Relaxed structures: amorphous SiO2/HfO2 with an oxide layer of 75% Tb and 25% Po

Each slab has the added oxide between SiO2 below and HfO2 above. Learned potentials melted, quenched and relaxed it. DFT then relaxed only its middle, for up to 12 steps.

A slab (Hf24O109Po2Si24Tb6), relaxed in r2SCAN:
165
Lattice="10.5 0 0 0 10.5 0 0 0 29" pbc="T T F"
O 9.89 1.242 5.049
O 2.17 0.05 5.089
O 4.675 0.869 5.114
O 7.197 1.579 5.292
O 4.207 8.718 5.451
O 5.341 3.475 5.57
Si 0.76 0.581 5.742
Si 3.661 10.243 5.719
Si 5.706 1.906 5.834
O 4.379 6.017 5.828
O 2.787 3.875 5.931
Si 8.631 1.666 6.042
Si 4.265 4.461 6.283
Si 4.683 7.5 6.441
O 0.191 9.733 6.449
O 8.65 3.185 6.631
O 0.354 4.46 6.599
O 1.183 1.843 6.667
O 6.298 7.531 6.703
Si 1.56 3.396 6.878
O 8.454 5.859 7.006
Si 9.352 4.511 7.235
O 8.646 0.603 7.284
O 3.704 10.429 7.344
O 5.608 1.663 7.451
Si 7.62 7.162 7.59
O 8.622 8.437 7.587
Si 9.533 9.768 7.591
O 3.813 7.754 7.797
O 4.452 4.374 7.908
Si 4.726 0.668 8.374
O 2.054 3.38 8.424
O 2.321 5.805 8.405
O 1.399 8.356 8.528
O 9.582 4.357 8.831
Si 2.616 7.328 8.783
Si 3.146 4.486 8.873
O 7.318 6.84 9.138
O 10.104 10.079 9.074
O 5.486 10.109 9.338
O 3.826 1.591 9.369
Si 0.849 9.322 9.725
O 2.019 10.323 10.19
O 3.602 4.523 10.41
Si 9.835 4.658 10.373
O 2.649 7.283 10.438
Si 3.004 1.008 10.633
O 0.482 5.763 10.677
Si 7.367 6.398 10.707
O 5.963 5.598 10.869
Si 5.377 9.818 10.949
O 8.469 5.213 11.013
O 0.378 8.412 10.976
O 10.274 3.286 11.107
Si 1.245 7.057 11.3
O 4.922 8.348 11.338
O 2.198 2.125 11.416
Si 4.756 4.82 11.525
O 4.205 0.395 11.582
O 7.66 7.577 11.711
O 6.63 10.301 11.796
Si 0.869 2.692 12.146
O 5.049 3.464 12.34
O 4.139 5.768 12.763
O 0.165 1.462 12.945
O 1.468 6.908 12.865
Tb 5.945 1.519 13.072
O 1.376 3.834 13.139
Po 4.048 7.842 13.252
O 8.054 0.989 13.429
Tb 7.704 8.906 13.374
Si 9.431 1.562 14.003
Tb 0.068 5.511 14.054
Tb 3.418 4.132 14.165
O 5.842 7.851 14.201
O 9.062 7.381 14.397
O 9.291 3.129 14.486
O 5.234 10.445 14.59
O 4.575 2.374 14.793
O 1.81 5.277 15.23
O 9.752 0.567 15.267
O 3.381 8.19 15.303
O 2.775 0.56 15.482
Si 4.34 0.962 15.506
O 7.134 5.213 15.842
O 4.272 5.064 15.95
O 7.729 9.402 15.926
O 9.631 5.325 16.069
Hf 8.381 6.906 16.192
Si 8.499 0.297 16.317
O 7.641 1.689 16.277
Hf 8.406 3.67 16.27
Tb 5.347 8.783 16.407
Po 1.921 9.375 16.404
O 4.975 0.815 17.029
Hf 2.48 5.527 17.038
O 1.297 7.196 17.313
O 6.632 7.219 17.318
Hf 5.701 5.347 17.364
O 3.459 9.257 17.663
O 9.178 0.246 17.794
O 1.872 3.662 17.804
O 6.973 3.694 17.847
O 4.127 6.641 17.834
O 1.394 0.4 17.917
O 9.501 3.403 17.969
O 9.187 7.281 18.047
O 4.51 3.749 18.176
Hf 5.713 2.133 18.369
Hf 0.613 2.127 18.464
Hf 0.458 7.098 19.18
O 1.998 5.681 19.321
O 7.131 9.192 19.38
O 7.144 5.527 19.472
O 7.292 1.828 19.564
Hf 3.114 3.784 19.643
Hf 8.34 3.863 19.596
Hf 7.922 7.393 19.631
Tb 2.94 10.491 19.571
Hf 8.465 0.111 19.659
Hf 3.538 7.238 19.68
O 1.847 8.418 19.727
O 1.932 2.13 19.899
O 4.506 1.896 19.958
O 9.801 1.868 20.075
O 9.728 5.494 20.073
O 9.639 8.729 20.109
O 4.384 5.401 20.223
O 4.501 8.889 20.163
O 3.265 0.154 21.762
O 8.515 0.151 21.756
O 3.274 3.647 21.761
O 8.525 3.64 21.757
O 3.267 7.156 21.765
O 8.519 7.15 21.758
O 0.552 3.648 21.95
O 5.802 3.649 21.95
O 5.793 0.149 21.958
O 0.543 0.151 21.956
O 0.545 7.15 21.957
O 5.794 7.151 21.959
Hf 4.681 1.901 22.245
Hf 9.931 1.9 22.242
Hf 4.685 5.398 22.246
Hf 9.936 5.396 22.241
Hf 9.93 8.901 22.243
Hf 4.678 8.902 22.25
Hf 7.266 0.149 23.343
Hf 2.014 0.152 23.347
Hf 2.018 3.648 23.344
Hf 7.269 3.645 23.341
Hf 7.269 7.148 23.343
Hf 2.016 7.15 23.347
O 3.309 1.901 23.719
O 8.559 1.895 23.716
O 3.313 5.399 23.715
O 8.564 5.395 23.709
O 3.308 8.906 23.723
O 8.56 8.9 23.713
O 0.867 1.904 23.771
O 6.119 1.902 23.771
O 0.872 5.398 23.77
O 6.125 5.396 23.77
O 0.867 8.901 23.77
O 6.12 8.899 23.773

A slab (Hf24O109Po2Si24Tb6), relaxed in r2SCAN:
165
Lattice="10.5 0 0 0 10.5 0 0 0 29" pbc="T T F"
O 2.688 8.373 5.022
O 8.114 7.74 5.12
O 5.634 8.903 5.062
O 0.233 7.231 5.344
O 8.917 5.226 5.355
O 9.83 2.774 5.567
O 2.514 5.866 5.692
Si 4.132 8.754 5.724
O 1.936 1.716 5.843
O 7.098 3.295 5.771
Si 9.237 6.753 5.782
Si 1.753 7.309 5.87
Si 7.04 8.724 5.866
O 4.581 2.198 6.032
O 4.945 4.82 6.013
Si 8.638 3.799 6.068
O 7.721 10.191 6.085
O 3.812 10.216 6.332
O 10.269 0.332 6.439
Si 0.407 1.832 6.394
Si 5.612 3.394 6.436
Si 3.354 1.25 6.544
Si 3.883 5.871 6.588
O 4.424 7.41 6.612
Si 8.854 0.055 7.198
O 9.16 6.843 7.405
O 6.888 8.104 7.388
O 1.863 7.658 7.489
O 8.757 3.938 7.695
O 0.353 2.418 7.933
O 8.46 1.379 8.048
O 5.71 3.415 8.04
O 3.043 1.366 8.112
O 3.432 5.638 8.143
O 9.001 9.326 8.243
Si 8.254 7.881 8.26
Si 9.342 2.672 8.526
Si 2.546 6.866 8.767
Si 5.504 3.206 9.644
Si 3.249 1.311 9.651
O 1.385 6.293 9.709
O 7.882 7.367 9.741
O 3.376 7.896 9.778
O 4.032 2.646 10.007
O 9.218 2.856 10.105
O 4.01 10.447 10.104
O 1.743 1.233 10.17
O 6.46 2.072 10.404
O 5.667 4.547 10.528
O 9.641 5.342 10.802
Si 3.472 9.111 10.847
O 1.101 3.726 10.996
Si 0.425 6.332 10.991
O 10.15 7.811 11.038
Si 10.021 3.785 11.172
Si 8.515 7.825 11.151
O 10.135 0.337 11.293
Si 1.222 0.438 11.426
O 8.015 9.364 11.392
O 2 9.491 11.517
Si 6.509 1.866 12.013
O 4.466 8.91 12.148
Si 5.358 4.502 12.154
Si 8.889 10.443 12.215
O 3.96 3.853 12.521
O 1.091 6.159 12.467
O 5.31 0.922 12.576
O 7.902 1.2 12.577
O 8.22 7.077 12.573
O 1.629 1.328 12.733
O 6.531 3.356 12.725
O 9.68 3.447 12.728
O 5.605 5.915 12.802
Tb 1.911 3.832 12.963
Si 4.948 10.011 13.29
O 9.426 9.899 13.643
Po 10.064 7.417 13.885
O 6.205 9.425 14.135
Tb 6.559 7.131 14.192
Tb 8.377 3.386 14.443
O 3.689 10.154 14.36
Po 1.784 0.415 14.623
O 2.371 5.063 14.812
O 9.863 5.575 14.795
O 2.234 2.326 15.032
O 6.89 1.877 15.297
O 8.495 7.827 15.298
Tb 7.994 10.458 15.331
O 7.229 5.165 15.497
Tb 2.908 7.035 15.548
O 0.925 8.25 15.473
O 9.686 1.63 15.632
O 5.045 6.745 15.793
Hf 2.842 3.877 16.29
O 4.792 3.662 16.52
Hf 8.857 5.971 16.539
O 1.551 0.21 16.844
Hf 6.1 2.094 17.127
Hf 5.794 5.43 17.087
O 9.283 4.137 17.31
O 2.73 5.631 17.321
Hf 0.179 1.587 17.357
O 2.74 8.209 17.42
O 7.455 0.526 17.483
Hf 0.828 8.802 17.494
O 1.764 2.966 17.715
O 9.934 7.261 17.655
O 7.327 6.561 17.789
O 4.698 0.992 17.936
O 9.898 10.275 18.129
O 6.863 3.614 18.183
O 4.909 6.335 18.703
Hf 2.989 6.878 19.008
O 10.382 2.362 19.217
Hf 8.733 3.673 19.227
Hf 8.088 10.429 19.274
O 1.105 7.829 19.38
O 0.128 4.92 19.546
O 6.164 9.64 19.499
Hf 4.296 0.039 19.613
Hf 1.629 3.416 19.704
Hf 9.94 6.792 19.667
Tb 6.477 7.36 19.751
O 8.053 1.764 20.03
O 8.509 8.48 20.017
O 3.51 8.749 19.977
O 2.951 1.723 20.1
O 2.732 5.119 20.064
O 8.194 5.479 20.096
O 4.509 3.498 21.736
O 9.76 3.491 21.738
O 4.515 6.991 21.736
O 9.764 6.993 21.735
O 4.514 10.489 21.738
O 9.763 10.49 21.737
O 1.984 3.491 21.933
O 7.234 3.492 21.932
O 1.99 6.994 21.927
O 7.239 6.993 21.935
O 1.987 10.492 21.933
O 7.238 10.491 21.929
Hf 3.1 1.742 22.222
Hf 8.352 1.742 22.222
Hf 3.103 5.243 22.22
Hf 8.351 5.242 22.221
Hf 3.107 8.743 22.221
Hf 8.356 8.742 22.223
Hf 0.514 3.491 23.322
Hf 5.764 3.492 23.319
Hf 0.521 6.992 23.317
Hf 5.768 6.992 23.321
Hf 0.518 10.49 23.321
Hf 5.771 10.49 23.32
O 1.664 1.741 23.749
O 4.474 1.748 23.691
O 6.914 1.74 23.745
O 9.723 1.743 23.695
O 1.665 5.242 23.743
O 4.471 5.245 23.696
O 6.913 5.241 23.746
O 9.724 5.245 23.692
O 1.671 8.74 23.744
O 4.479 8.741 23.696
O 6.92 8.743 23.747
O 9.73 8.743 23.695

A slab (Hf24O109Po2Si24Tb6), relaxed in r2SCAN:
165
Lattice="10.5 0 0 0 10.5 0 0 0 30" pbc="T T F"
O 8.064 9.692 5.489
O 6.904 7.275 5.73
O 8.141 2.042 5.93
O 1.685 6.778 6
O 9.667 7.594 6.005
O 1.143 9.414 5.994
O 4.306 6.373 6.127
Si 8.178 8.204 6.194
O 1.596 1.596 6.308
O 2.412 4.269 6.368
Si 8.206 0.493 6.484
Si 0.683 7.931 6.528
O 10.346 3.455 6.683
Si 2.838 5.842 6.654
Si 5.647 7.048 6.783
Si 0.858 0.258 6.876
Si 1.409 3.101 6.941
O 9.749 0.4 6.998
Si 8.802 3.103 7.007
O 8.108 4.556 7.182
O 5.395 8.51 7.512
O 6.993 0.261 7.579
O 7.948 8.412 7.815
O 6.148 6.028 7.931
O 2.857 6.079 8.248
O 0.767 7.976 8.158
Si 6.639 9.309 8.247
O 8.52 2.298 8.403
O 1.36 10.481 8.399
O 1.627 2.932 8.528
Si 7.375 5.182 8.499
Si 0.899 9.18 9.249
O 6.852 3.969 9.433
O 8.457 5.955 9.386
Si 7.591 2.484 9.696
Si 2.164 3.782 9.838
O 3.752 3.869 9.753
Si 2.526 6.646 9.77
O 6.2 9.519 9.775
O 6.318 1.57 9.978
O 2.051 8.211 10.047
O 1.63 5.337 10.185
O 10.213 9.46 10.303
Si 5.9 0.242 10.818
O 3.886 6.671 10.78
O 8.517 2.278 10.998
O 1.591 2.867 11.034
Si 8.832 5.836 10.983
Tb 5.144 4.576 11.116
O 9.905 7.016 11.161
O 4.388 0.509 11.334
O 9.69 4.502 11.35
O 7.341 5.622 11.67
Si 9.874 8.547 11.651
Si 9.255 3.167 12.118
O 6.736 0.017 12.172
O 5.65 8.152 12.182
O 8.377 8.717 12.181
Si 4.281 7.29 12.322
O 4.644 2.977 12.449
Si 1.61 2.708 12.638
Si 4.123 1.456 12.652
O 0.522 8.917 12.726
Si 6.919 9.018 12.834
O 10.47 2.414 12.937
O 2.519 1.379 12.959
O 4.637 5.861 13.028
O 3.104 8.147 13.034
O 8.233 3.46 13.357
O 2.121 3.917 13.499
O 8.973 6.291 13.661
Si 1.61 8.239 13.747
Po 7.284 5.28 13.936
O 4.91 0.924 13.984
O 1.135 6.75 14.068
O 6.897 8.772 14.399
Tb 3.888 4.393 14.691
Si 5.971 1.642 15.036
O 5.875 3.236 15.028
O 7.488 1.085 15.088
O 1.621 9.132 15.132
Hf 10.22 6.065 15.233
Tb 9.403 2.549 15.293
O 8.424 4.802 15.613
O 0.45 4.252 15.816
O 5.566 5.508 16.106
O 2.858 5.816 16.072
O 9.756 7.687 16.238
O 0.114 0.901 16.417
Tb 6.822 9.689 16.401
O 5.345 0.986 16.452
O 3.268 3.114 16.649
Po 3.235 9.961 16.579
O 4.558 8.474 16.692
Hf 0.001 9.391 16.866
O 8.751 2.752 17.338
Hf 4.379 6.452 17.349
Hf 1.832 4.569 17.352
Tb 7.284 4.596 17.459
O 8.644 10.014 17.459
O 1.87 9.078 17.797
Hf 4.419 2.26 17.991
O 0.438 5.862 18.163
Hf 9.943 1.571 18.303
O 3.816 0.349 18.47
O 0.983 2.86 18.509
O 6.223 2.947 18.473
O 3.29 5.31 18.534
O 6.106 6.286 18.503
O 6.389 9.577 18.649
O 10.45 10.002 18.937
O 8.423 4.872 19.548
O 3.652 2.725 19.733
Tb 8.299 9.601 19.79
O 8.639 1.472 19.876
Hf 10.21 6.063 19.914
O 8.64 7.423 19.922
O 3.414 8.721 19.997
Hf 5.059 9.73 20.045
Hf 1.622 9.471 20.077
Hf 7.074 2.682 20.302
Hf 6.971 6.276 20.27
Hf 1.863 2.829 20.354
O 1.166 0.976 20.689
O 5.947 1.03 20.729
O 0.657 7.876 20.689
O 0.713 4.49 20.773
O 6.17 4.454 20.831
O 6.071 8.099 20.795
O 2.088 2.741 22.411
O 7.343 2.738 22.42
O 2.092 6.237 22.411
O 7.343 6.231 22.416
O 2.088 9.734 22.411
O 7.337 9.74 22.418
O 4.813 2.737 22.605
O 10.064 2.741 22.616
O 4.816 6.237 22.613
O 10.065 6.241 22.608
O 4.812 9.74 22.613
O 10.058 9.737 22.603
Hf 0.673 0.987 22.891
Hf 5.928 0.989 22.902
Hf 0.679 4.491 22.897
Hf 5.93 4.486 22.899
Hf 0.677 7.991 22.893
Hf 5.926 7.989 22.899
Hf 3.34 2.737 23.995
Hf 8.592 2.738 24.006
Hf 3.34 6.236 23.999
Hf 8.593 6.237 24.001
Hf 3.337 9.737 23.998
Hf 8.591 9.737 24
O 2.041 0.987 24.364
O 4.482 0.992 24.424
O 7.294 0.992 24.379
O 9.736 0.983 24.419
O 2.042 4.492 24.374
O 4.484 4.483 24.418
O 7.295 4.487 24.377
O 9.738 4.492 24.424
O 2.045 7.989 24.368
O 4.486 7.987 24.424
O 7.297 7.987 24.37
O 9.739 7.99 24.421

A slab (Hf24O109Po2Si24Tb6), relaxed in r2SCAN:
165
Lattice="10.5 0 0 0 10.5 0 0 0 29" pbc="T T F"
O 3.106 8.949 5.052
O 0.48 10.253 5.081
O 5.95 8.423 5.203
O 4.925 0.256 5.533
O 8.492 9.428 5.64
Si 4.584 9.181 5.73
O 8.967 1.576 5.781
Si 1.683 9.349 5.775
O 7.892 6.78 5.878
Si 9.61 0.079 5.96
Si 7.364 8.308 6.047
O 0.907 7.991 6.168
O 6.48 2.259 6.296
O 8.209 4.13 6.472
O 10.202 5.732 6.591
Si 5.309 1.259 6.737
Si 8.014 2.541 6.704
Si 8.597 5.654 6.822
O 3.987 2.076 7.105
O 2.145 10.183 7.087
Si 0.682 6.831 7.247
O 4.511 8.769 7.324
O 10.131 0.107 7.517
O 2.105 6.207 7.619
O 7.072 8.589 7.631
O 5.833 0.377 7.999
Si 1.116 0.447 8.08
O 1.533 2.036 8.065
O 8.243 2.182 8.275
Si 3.064 2.583 8.303
Si 5.747 9.278 8.269
O 3.358 4.165 8.371
O 8.265 6.064 8.372
O 0.012 7.313 8.652
Si 2.675 5.5 8.938
Si 9.108 7.077 9.407
O 1.367 10.253 9.476
O 5.528 8.46 9.623
O 3.486 1.869 9.696
O 3.594 6.481 9.807
Si 8.271 2.079 9.922
O 8.654 8.597 9.914
O 1.51 4.948 9.954
O 8.997 0.654 10.198
O 9.154 3.24 10.646
O 6.851 2.097 10.755
O 9.361 6.348 10.821
Si 1.598 9.812 10.979
Si 9.133 9.755 10.963
O 2.38 8.432 11.147
Si 5.868 8.176 11.175
Si 3.202 1.844 11.281
Si 3.247 7.08 11.285
Si 1.709 4.622 11.538
O 7.043 7.129 11.541
O 0.131 9.485 11.545
O 6.086 9.733 11.559
O 2.255 0.585 11.743
O 2.566 3.254 11.744
O 4.585 1.563 12.004
O 4.62 7.522 11.952
O 2.53 5.903 12.141
Si 8.407 6.464 12.149
Si 6.058 2.191 12.194
Si 9.371 3.708 12.213
O 0.333 4.426 12.3
O 8.436 9.841 12.429
O 8.325 4.909 12.654
O 5.939 3.637 12.835
Si 6.908 10.056 12.9
O 6.705 1.127 13.328
O 9.281 2.556 13.301
O 8.946 7.258 13.422
O 6.365 9.089 13.997
Po 0.115 8.703 14.362
O 0.814 6.803 14.456
Po 5.41 4.188 14.873
O 4.457 2.336 14.995
O 4.424 7.133 15.01
O 1.894 9.159 15.236
Tb 9.278 5.987 15.374
Tb 9.426 2.337 15.46
O 7.145 6.351 15.549
Tb 2.541 0.844 15.612
Hf 6.047 7.952 15.604
O 0.345 0.751 15.756
Tb 2.559 6.723 15.831
Tb 5.944 0.986 15.928
O 7.172 3.31 15.873
O 0.035 4.14 15.934
O 3.733 4.679 16.101
O 4.29 10.086 16.109
O 9.829 8.124 16.168
O 7.253 9.699 16.253
Tb 0.48 9.521 17.603
O 2.124 2.913 17.717
O 9.063 5.46 17.746
O 2.424 8.102 17.674
O 5.621 8.14 17.708
O 2.351 0.291 17.777
O 5.49 2.844 17.765
O 9.106 2.83 17.756
O 2.006 5.521 17.839
O 5.675 5.35 17.932
O 9.051 0.07 17.989
Hf 0.4 4.085 17.994
O 5.712 0.258 18.079
Hf 7.318 4.029 18.056
Hf 3.823 4.149 18.085
Hf 3.949 9.437 18.137
Hf 7.347 9.526 18.228
O 0.248 7.834 19.14
O 7.583 7.823 19.28
Hf 9.179 1.486 19.413
Hf 2.094 1.557 19.399
Hf 9.2 6.585 19.439
Hf 5.659 6.739 19.354
Hf 2.13 6.861 19.361
Hf 5.551 1.655 19.505
O 0.371 2.697 19.54
O 7.354 2.675 19.549
O 3.961 7.932 19.628
O 3.808 2.721 19.665
O 0.457 0.187 19.804
O 0.373 5.34 19.831
O 7.408 5.328 19.84
O 3.839 5.425 19.766
O 3.873 0.155 19.851
O 7.393 0.174 19.94
O 2.139 1.289 21.514
O 5.64 1.288 21.517
O 9.14 1.29 21.517
O 2.141 6.541 21.523
O 5.64 6.536 21.52
O 9.144 6.541 21.52
O 2.144 4.013 21.712
O 5.642 4.01 21.714
O 9.143 4.013 21.717
O 2.143 9.261 21.715
O 5.643 9.26 21.712
O 9.142 9.261 21.714
Hf 0.393 5.128 22.005
Hf 3.893 5.127 22.002
Hf 7.393 5.125 22.002
Hf 0.392 10.376 21.998
Hf 3.894 10.374 21.997
Hf 7.394 10.376 22
Hf 2.143 2.538 23.099
Hf 5.642 2.538 23.103
Hf 9.143 2.538 23.103
Hf 2.142 7.79 23.107
Hf 5.642 7.789 23.104
Hf 9.142 7.79 23.104
O 0.392 1.243 23.47
O 3.892 1.242 23.468
O 7.393 1.242 23.474
O 0.395 3.683 23.527
O 3.892 3.684 23.527
O 7.391 3.683 23.529
O 0.391 6.494 23.478
O 3.894 6.493 23.476
O 7.393 6.493 23.473
O 0.392 8.937 23.527
O 3.894 8.935 23.528
O 7.391 8.934 23.528

A slab (Hf24O109Po2Si24Tb6), relaxed in r2SCAN:
165
Lattice="10.5 0 0 0 10.5 0 0 0 29" pbc="T T F"
O 5.563 3.87 5.065
O 8.309 4.967 5.079
O 2.836 3.386 5.299
O 0.028 6.51 5.338
O 0.514 9.245 5.454
O 0.252 3.848 5.562
O 1.137 1.319 5.756
Si 7.028 4.199 5.766
Si 9.777 5.136 5.801
Si 4.324 3.213 5.941
O 6.629 0.207 5.959
O 9.182 0.542 5.978
O 7.637 2.713 5.975
Si 1.472 2.885 6.035
O 4.456 1.588 6.069
O 4.326 9.26 6.118
Si 0.607 7.782 6.168
Si 0.201 0.11 6.289
Si 5.103 0.162 6.511
Si 7.81 1.194 6.474
O 2.194 7.564 6.487
O 6.644 5.121 7.062
Si 3.623 8.075 7.057
O 4.559 6.758 7.271
O 4.365 4.037 7.363
O 9.522 5.233 7.388
O 10.154 7.907 7.492
O 1.792 2.909 7.627
Si 5.218 5.362 7.83
O 0.399 10.289 7.911
O 5.194 0.178 8.119
O 7.838 1.337 8.076
O 3.38 8.829 8.483
Si 10.381 8.952 8.724
O 7.986 3.742 8.922
Si 9.279 4.681 8.88
Si 1.484 3.131 9.147
Si 4.763 9.481 9.152
Si 7.603 2.257 9.389
O 0.054 3.82 9.372
O 5.416 5.625 9.412
O 5.796 8.231 9.373
O 8.929 9.098 9.489
O 2.65 4.024 9.768
O 1.562 1.687 9.893
O 9.03 5.86 9.933
O 6.096 2.343 10.01
O 0.638 8.832 10.217
Si 5.619 6.94 10.365
O 8.639 1.832 10.565
O 4.639 10.123 10.596
Si 9.618 8.966 10.995
O 6.931 6.663 11.333
Si 2.902 4.243 11.355
Si 8.533 6.256 11.42
Si 1.756 1.559 11.474
Si 5.602 2.872 11.493
O 4.486 4.05 11.538
O 4.526 7.241 11.502
O 2.146 5.538 11.79
O 9.37 7.591 11.75
O 2.669 0.347 11.945
O 9.063 10.178 11.89
Si 9.189 1.285 11.958
Si 4.28 0.143 12.069
O 0.311 1.432 12.165
O 2.248 2.947 12.171
O 5.017 1.564 12.276
O 6.822 3.497 12.273
Tb 2.418 7.464 12.522
O 8.804 5.293 12.658
O 0.803 8.841 13.145
O 8.756 2.036 13.319
O 4.562 9.636 13.279
Tb 5.75 7.39 13.532
O 7.603 8.564 13.493
Hf 7.813 3.9 13.91
O 1.232 6.203 14.313
O 3.686 7.045 14.259
Tb 0.414 2.09 14.449
Si 0.674 9.61 14.529
O 9.875 0.107 14.712
O 1.859 0.201 14.74
O 6.761 5.662 14.672
Po 9.808 6.553 14.891
Po 7.731 9.86 14.929
O 9.645 4.163 15.007
O 6.819 3.169 15.475
Tb 3.919 10.123 15.514
O 5.911 9.018 15.649
O 0.414 8.487 15.693
O 4.009 4.816 15.795
Hf 2.602 6.296 15.781
O 4.059 1.679 16.124
O 8.431 8.334 16.136
O 1.281 2.741 16.317
Hf 6.083 4.708 16.404
O 3.05 8.087 16.534
O 10.405 6.244 16.744
Hf 3.195 3.11 17.042
Tb 10.189 4.008 17.245
O 8.019 4.757 17.493
O 1.967 5.051 17.505
Hf 9.933 8.816 17.669
O 8.382 10.279 17.667
Tb 6.569 8.64 17.775
O 1.188 10.147 17.756
O 5.915 6.504 17.884
O 4.522 9.895 17.863
O 4.859 3.98 17.983
Hf 2.716 8.768 18.374
O 8.51 7.669 18.651
O 0.913 7.766 18.713
O 2.946 1.929 18.762
O 9.969 2.08 18.838
O 6.5 1.84 18.983
Hf 8.202 5.795 19.154
O 3.349 7.072 19.219
Hf 4.833 0.821 19.271
Hf 1.122 0.943 19.28
Hf 8.245 0.915 19.281
Hf 4.762 5.513 19.283
Hf 1.514 5.931 19.285
O 10.094 5.027 19.494
O 6.481 9.923 19.756
O 10.009 10.084 19.762
O 2.987 4.631 19.883
O 6.569 4.885 19.909
O 2.926 10.109 19.871
O 1.266 0.712 21.425
O 4.771 0.71 21.424
O 8.269 0.713 21.425
O 1.275 5.962 21.438
O 4.774 5.961 21.438
O 8.276 5.967 21.444
O 1.27 3.435 21.629
O 4.773 3.434 21.627
O 8.272 3.439 21.633
O 1.274 8.682 21.622
O 4.773 8.68 21.622
O 8.274 8.685 21.63
Hf 3.022 4.55 21.918
Hf 6.522 4.553 21.923
Hf 10.023 4.553 21.926
Hf 3.023 9.799 21.904
Hf 6.522 9.798 21.908
Hf 10.024 9.801 21.906
Hf 1.269 1.96 23.013
Hf 4.771 1.96 23.011
Hf 8.27 1.96 23.014
Hf 1.276 7.216 23.02
Hf 4.773 7.214 23.021
Hf 8.275 7.217 23.026
O 3.021 0.667 23.376
O 6.519 0.666 23.381
O 10.018 0.666 23.381
O 3.02 3.108 23.442
O 6.519 3.108 23.445
O 10.02 3.107 23.447
O 3.026 5.919 23.393
O 6.524 5.919 23.398
O 10.031 5.92 23.401
O 3.024 8.364 23.441
O 6.522 8.362 23.442
O 10.027 8.363 23.44
